Relaxed point defects in Zn4Be3Si3O12 (P-43n)

Each is one defect in a periodic cell, named by the atoms that it adds and removes. Nearby atoms may have rearranged, and its site needn't be the most stable one. Unless it was free, the lattice is the bulk crystal's, which may come from another functional.

One Zn vacancy (Be12O48Si12Zn15), relaxed in r2SCAN:
87
Lattice="-7.8465 -7.8465 0 0 7.8465 7.8465 -7.8465 0 -7.8465" pbc="T T T"
Zn -9.316 -1.47 -6.374
Zn -10.715 -5.064 -5.058
Zn -12.904 -2.868 -5.064
O -8.859 -1.02 -4.664
O -6.785 1.015 -4.723
Be -5.899 0.024 -3.96
Si -7.811 1.937 -3.971
Si -7.796 -1.974 -3.879
Be -9.802 0.041 -3.892
O -8.897 1.067 -3.083
O -6.765 -1.063 -3.046
Zn -12.91 -5.058 -2.868
O -8.678 -2.893 -2.874
O -10.72 -0.831 -2.893
O -4.957 0.837 -2.881
O -7.01 2.901 -2.903
Zn -10.656 -2.81 -2.81
Be -7.805 -3.892 -1.955
Si -3.971 -0.053 -1.975
Si -11.725 0.051 -1.974
Be -7.88 3.874 -2.005
Zn -9.317 -6.374 -1.469
Zn -14.22 -1.469 -1.47
O -6.78 -3.083 -1.051
Zn -6.77 -1.127 -1.077
O -4.802 -1.085 -1.054
O -10.893 1.082 -1.063
Zn -8.923 1.076 -1.127
O -8.9 3.045 -1.085
O -8.867 -4.664 -1.012
O -12.51 -1.012 -1.02
O -3.167 0.969 -0.978
O -6.849 4.663 -1.013
O -4.952 2.866 -0.857
O -10.74 -2.874 -0.831
Si -9.822 3.876 -0.053
Si -5.91 -3.971 0.035
Be -11.739 -1.955 0.041
Be -3.973 -2.005 -0.034
Be -11.806 1.948 0.024
Be -3.964 1.959 0.027
Si -5.873 3.864 0.023
Si -9.821 -3.879 0.051
O -4.946 -2.903 0.837
O -10.727 2.89 0.837
O -2.895 2.879 0.837
O -4.975 4.951 0.828
O -3.184 -1.013 0.998
Zn -6.813 1.034 1.034
O -12.569 1.062 1.015
O -4.821 1.053 1.049
O -8.824 4.68 0.969
O -6.831 -4.723 1.062
O -8.909 -3.046 1.082
O -10.929 -1.051 1.067
Zn -8.974 -1.077 1.076
O -6.797 3.026 1.053
Be -7.822 -3.96 1.948
Si -11.818 0.035 1.937
Si -3.983 0.023 1.974
Be -7.819 3.883 1.959
Zn -2.79 2.821 2.838
Zn -5.009 5.056 2.821
O -7.009 -2.881 2.89
O -4.981 -0.857 2.894
O -10.749 0.837 2.901
O -2.895 0.828 2.871
O -8.703 2.894 2.866
O -0.858 2.91 2.911
O -7.009 4.952 2.879
O -4.935 6.988 2.91
O -8.932 -1.054 3.045
O -6.793 1.049 3.026
Si -7.9 -1.975 3.876
Be -9.852 -0.034 3.874
Be -5.888 0.027 3.883
Si -7.823 1.974 3.864
O -6.877 -0.978 4.68
O -8.86 0.998 4.663
O -4.968 0.837 4.952
O -7.018 2.871 4.951
Zn -2.848 4.998 4.998
O -0.851 4.979 4.972
O -2.874 6.995 4.979
Zn -5.025 2.838 5.056
O -4.937 2.911 6.988
O -2.867 4.972 6.995
